Relaxed structures: Cmcm CrB(111) on Fm-3m CaF2(110)

5 cells of CrB(111) on 4 of CaF2(110), with [3-1-2] along [1-1-2]; the film is strained by +4.5% and −3.5% in the plane and −0.3% along its normal. The learned potential PET-MAD placed the film on the substrate, for up to three pairs of terminations. DFT then relaxed up to 6 Å on each side of the interface, with the rest of the substrate held and the rest of the film rigid, and the same atoms of each slab alone.

The interface (60 B, 40 Ca, 60 Cr and 80 F atoms), relaxed in r2SCAN+rVV10:
240
Lattice="3.8374 5.4269 0 -11.5121 5.4269 0 0 0 43.2" pbc="T T F"
F 0.003 1.426 6.516
F -7.671 4 6.524
F -3.834 4 6.524
F 0.003 4 6.524
F -7.672 6.853 6.516
F -3.835 6.853 6.516
F 0.003 6.853 6.516
F -7.671 9.427 6.524
Ca -5.753 2.713 6.704
Ca -1.916 2.713 6.704
Ca -9.591 8.14 6.704
Ca -5.753 8.14 6.704
Ca 0.001 0 8.375
Ca -7.673 5.427 8.375
Ca -3.836 5.427 8.375
Ca 0.001 5.427 8.375
F -1.917 1.349 8.478
F -5.754 4.078 8.48
F -1.916 4.078 8.48
F 1.921 4.078 8.48
F -9.591 6.775 8.478
F -5.754 6.775 8.478
F -1.917 6.775 8.478
F -5.754 9.505 8.48
F 0.001 1.355 10.361
Ca -5.755 2.713 10.397
Ca -1.918 2.713 10.397
Ca 1.919 2.713 10.397
F -7.674 4.071 10.362
F -3.836 4.071 10.362
F 0.001 4.071 10.362
F -7.673 6.782 10.361
F -3.836 6.782 10.361
F 0.001 6.782 10.361
Ca -5.755 8.14 10.397
F -7.674 9.498 10.362
Ca 0 0 12.291
F -1.919 1.357 12.291
F -5.756 4.07 12.291
F -1.919 4.07 12.291
F 1.919 4.07 12.291
Ca -7.675 5.427 12.291
Ca -3.837 5.427 12.291
Ca 0 5.427 12.291
F -9.593 6.784 12.291
F -5.756 6.784 12.291
F -1.919 6.784 12.291
F -5.756 9.497 12.291
F 0 1.357 14.21
Ca -5.756 2.713 14.21
Ca -1.919 2.713 14.21
Ca 1.919 2.713 14.21
F -7.675 4.07 14.21
F -3.837 4.07 14.21
F 0 4.07 14.21
F -7.675 6.784 14.21
F -3.837 6.784 14.21
F 0 6.784 14.21
Ca -5.756 8.14 14.21
F -7.675 9.497 14.21
Ca 0 0 16.129
F -1.919 1.357 16.129
F -5.756 4.07 16.129
F -1.919 4.07 16.129
F 1.919 4.07 16.129
Ca -7.675 5.427 16.129
Ca -3.837 5.427 16.129
Ca 0 5.427 16.129
F -9.593 6.784 16.129
F -5.756 6.784 16.129
F -1.919 6.784 16.129
F -5.756 9.497 16.129
F 0 1.357 18.047
Ca -5.756 2.713 18.047
Ca -1.919 2.713 18.047
Ca 1.919 2.713 18.047
F -7.675 4.07 18.047
F -3.837 4.07 18.047
F 0 4.07 18.047
F -7.675 6.784 18.047
F -3.837 6.784 18.047
F 0 6.784 18.047
Ca -5.756 8.14 18.047
F -7.675 9.497 18.047
F -1.915 4.063 19.938
Ca -11.498 5.421 19.932
Ca -0.01 5.423 19.93
F -1.88 1.348 19.964
F -5.718 4.076 19.967
F 1.882 4.062 19.981
Ca -7.674 5.423 19.959
Ca -3.836 5.43 19.963
F -9.555 6.792 19.979
F -5.793 6.786 19.97
F -1.953 6.784 19.959
F -5.757 9.495 19.956
F -7.667 4.05 21.81
F 0.005 6.818 21.757
F -7.72 9.463 21.785
F 0.106 1.35 21.868
Ca -5.75 2.729 21.889
Ca -1.901 2.678 21.884
F -3.697 4.088 21.917
F -0.068 4.061 21.881
F -3.943 6.781 21.887
Ca -5.771 8.148 21.91
Ca 1.92 2.727 21.955
F -7.684 6.771 22.009
F -1.915 1.273 23.602
F -5.728 4.205 23.611
Ca 0.01 5.481 23.626
F -1.91 6.69 23.596
F -5.774 9.588 23.571
Ca -7.695 10.804 23.639
Ca -3.823 5.46 23.738
F 1.899 4.109 23.757
Ca -7.671 5.341 23.756
F -9.617 6.606 24.228
F -5.712 6.862 24.213
F -1.881 4.101 24.251
B -7.845 7.437 26.218
B -4.01 8.522 26.188
B -0.206 0.88 26.259
B -4.041 4.138 26.253
B -0.157 5.268 26.28
Cr -1.988 4.126 26.41
Cr -9.656 6.326 26.422
Cr -5.802 7.349 26.406
Cr -5.831 3.014 26.542
Cr 1.856 5.173 26.565
B -1.505 6.245 26.647
B -5.341 9.504 26.598
B -1.505 1.901 26.67
B -5.347 5.149 26.694
B -9.164 8.418 26.666
Cr -3.597 2.016 26.825
Cr 0.242 3.108 26.821
Cr -3.598 6.372 26.844
Cr -7.429 9.609 26.815
Cr -7.451 5.274 26.857
B -2.248 5.315 28.124
B -9.918 7.488 28.123
B -6.082 8.577 28.103
B -6.091 4.247 28.154
B 1.587 6.429 28.154
Cr -0.181 0.881 28.373
Cr -4.022 4.138 28.37
Cr -0.205 5.213 28.381
Cr -7.862 7.386 28.359
Cr -4.045 8.47 28.366
Cr -1.74 3.098 28.685
Cr 2.095 4.183 28.681
Cr -9.425 5.262 28.693
Cr -5.583 6.356 28.687
Cr -1.745 7.442 28.681
B -3.517 1.936 28.885
B 0.329 3.01 28.881
B -7.357 5.187 28.89
B -3.51 6.269 28.884
B -7.345 9.52 28.872
B -0.452 2.039 30.134
B -8.132 4.203 30.134
B -4.291 5.293 30.135
B -0.454 6.38 30.136
B -8.127 8.547 30.129
Cr -6.057 4.14 30.292
Cr -2.218 5.23 30.289
Cr 1.619 6.314 30.291
Cr -9.89 7.399 30.285
Cr -6.056 8.484 30.28
Cr -3.794 3.076 30.695
Cr 0.043 4.162 30.695
Cr -7.631 6.333 30.695
Cr -3.794 7.418 30.695
Cr -7.631 10.674 30.695
B -1.72 3 30.859
B 2.117 4.085 30.859
B -9.395 5.171 30.859
B -5.558 6.256 30.859
B -1.721 7.341 30.859
B -2.502 2.018 32.102
B 1.335 3.103 32.102
B -6.34 5.274 32.102
B -2.502 6.359 32.102
B -6.34 9.615 32.102
Cr -0.429 1.94 32.267
Cr -8.104 4.111 32.267
Cr -4.267 5.197 32.267
Cr -0.43 6.282 32.267
Cr -8.104 8.453 32.267
Cr -5.841 3.058 32.655
Cr -2.004 4.144 32.655
Cr 1.834 5.229 32.655
Cr -9.678 6.314 32.655
Cr -5.841 7.4 32.655
B -3.769 2.981 32.82
B 0.069 4.067 32.82
B -7.606 6.237 32.82
B -3.769 7.323 32.82
B -7.606 10.579 32.82
B -0.711 3.094 34.07
B -8.386 5.264 34.07
B -4.549 6.35 34.07
B -0.711 7.435 34.07
B -8.386 9.606 34.07
Cr -2.478 1.915 34.263
Cr 1.359 3 34.263
Cr -6.316 5.171 34.263
Cr -2.478 6.256 34.263
Cr -6.316 9.512 34.263
Cr -0.204 0.876 34.582
Cr -4.041 4.132 34.582
Cr -0.204 5.217 34.582
Cr -7.879 7.388 34.582
Cr -4.041 8.473 34.582
B -5.823 2.934 34.794
B -1.986 4.019 34.794
B 1.852 5.104 34.794
B -9.66 6.19 34.794
B -5.823 7.275 34.794
Cr -0.642 2.986 36.146
Cr -8.317 5.157 36.146
Cr -4.479 6.242 36.146
Cr -0.642 7.328 36.146
Cr -8.317 9.498 36.146
B -2.742 3.143 36.276
B 1.096 4.229 36.276
B -10.416 5.314 36.276
B -6.579 6.399 36.276
B -2.742 7.485 36.276
Cr -6.074 4.17 36.406
Cr -2.236 5.255 36.406
Cr 1.601 6.34 36.406
Cr -9.911 7.426 36.406
Cr -6.074 8.511 36.406
B -0.212 0.896 36.735
B -4.05 4.152 36.735
B -0.212 5.238 36.735
B -7.887 7.409 36.735
B -4.05 8.494 36.735

The strained slab of Cmcm CrB(111) alone (60 B and 60 Cr atoms), relaxed in r2SCAN+rVV10:
120
Lattice="3.8374 5.4269 0 -11.5121 5.4269 0 0 0 24" pbc="T T F"
B -0.152 0.831 6.72
B -3.989 4.088 6.72
B -0.152 5.173 6.72
B -7.827 7.344 6.72
B -3.989 8.429 6.72
Cr -5.793 2.958 7.074
Cr -1.956 4.043 7.074
Cr 1.881 5.129 7.074
Cr -9.631 6.214 7.074
Cr -5.793 7.3 7.074
B -1.465 1.836 7.154
B -5.303 5.092 7.154
B -1.465 6.177 7.154
B -9.14 8.348 7.154
B -5.303 9.433 7.154
Cr -3.563 1.972 7.324
Cr 0.274 3.058 7.324
Cr -7.401 5.228 7.324
Cr -3.563 6.314 7.324
Cr -7.401 9.57 7.324
B -6.062 4.216 8.66
B -2.224 5.301 8.66
B 1.613 6.386 8.66
B -9.899 7.472 8.66
B -6.062 8.557 8.66
Cr -0.17 0.842 8.9
Cr -4.007 4.099 8.9
Cr -0.17 5.184 8.9
Cr -7.844 7.355 8.901
Cr -4.007 8.44 8.901
Cr -1.718 3.066 9.192
Cr 2.119 4.152 9.192
Cr -9.393 5.237 9.192
Cr -5.556 6.322 9.192
Cr -1.718 7.408 9.192
B -3.49 1.897 9.4
B 0.347 2.982 9.4
B -7.327 5.153 9.4
B -3.49 6.239 9.4
B -7.328 9.495 9.4
B -0.43 2.003 10.654
B -8.104 4.174 10.654
B -4.267 5.259 10.654
B -0.43 6.345 10.654
B -8.104 8.515 10.654
Cr -6.032 4.112 10.809
Cr -2.194 5.197 10.809
Cr 1.643 6.282 10.809
Cr -9.869 7.368 10.809
Cr -6.032 8.453 10.809
Cr -3.771 3.042 11.217
Cr 0.066 4.128 11.217
Cr -7.609 6.298 11.217
Cr -3.772 7.384 11.217
Cr -7.609 10.64 11.217
B -1.698 2.966 11.382
B 2.139 4.051 11.382
B -9.373 5.136 11.382
B -5.535 6.222 11.382
B -1.698 7.307 11.382
B -2.48 1.983 12.624
B 1.357 3.069 12.624
B -6.317 5.239 12.624
B -2.48 6.325 12.624
B -6.317 9.581 12.624
Cr -0.407 1.906 12.79
Cr -8.082 4.077 12.79
Cr -4.244 5.162 12.79
Cr -0.407 6.248 12.79
Cr -8.082 8.418 12.79
Cr -5.819 3.024 13.177
Cr -1.981 4.109 13.177
Cr 1.856 5.195 13.177
Cr -9.656 6.28 13.177
Cr -5.819 7.366 13.177
B -3.746 2.947 13.343
B 0.091 4.032 13.343
B -7.584 6.203 13.343
B -3.746 7.288 13.343
B -7.584 10.545 13.343
B -0.689 3.06 14.592
B -8.364 5.23 14.592
B -4.526 6.316 14.592
B -0.689 7.401 14.592
B -8.364 9.572 14.592
Cr -2.456 1.88 14.786
Cr 1.381 2.966 14.786
Cr -6.293 5.136 14.786
Cr -2.456 6.222 14.786
Cr -6.293 9.478 14.786
Cr -0.181 0.841 15.105
Cr -4.019 4.098 15.105
Cr -0.181 5.183 15.105
Cr -7.856 7.354 15.105
Cr -4.019 8.439 15.105
B -5.8 2.9 15.316
B -1.963 3.985 15.316
B 1.874 5.07 15.316
B -9.638 6.156 15.316
B -5.8 7.241 15.316
Cr -0.62 2.952 16.669
Cr -8.294 5.123 16.669
Cr -4.457 6.208 16.669
Cr -0.62 7.293 16.669
Cr -8.294 9.464 16.669
B -2.719 3.109 16.799
B 1.118 4.194 16.799
B -10.394 5.28 16.799
B -6.557 6.365 16.799
B -2.719 7.45 16.799
Cr -6.051 4.135 16.928
Cr -2.214 5.221 16.928
Cr 1.623 6.306 16.928
Cr -9.889 7.391 16.928
Cr -6.051 8.477 16.928
B -0.19 0.862 17.257
B -4.027 4.118 17.257
B -0.19 5.204 17.257
B -7.865 7.374 17.257
B -4.027 8.46 17.257
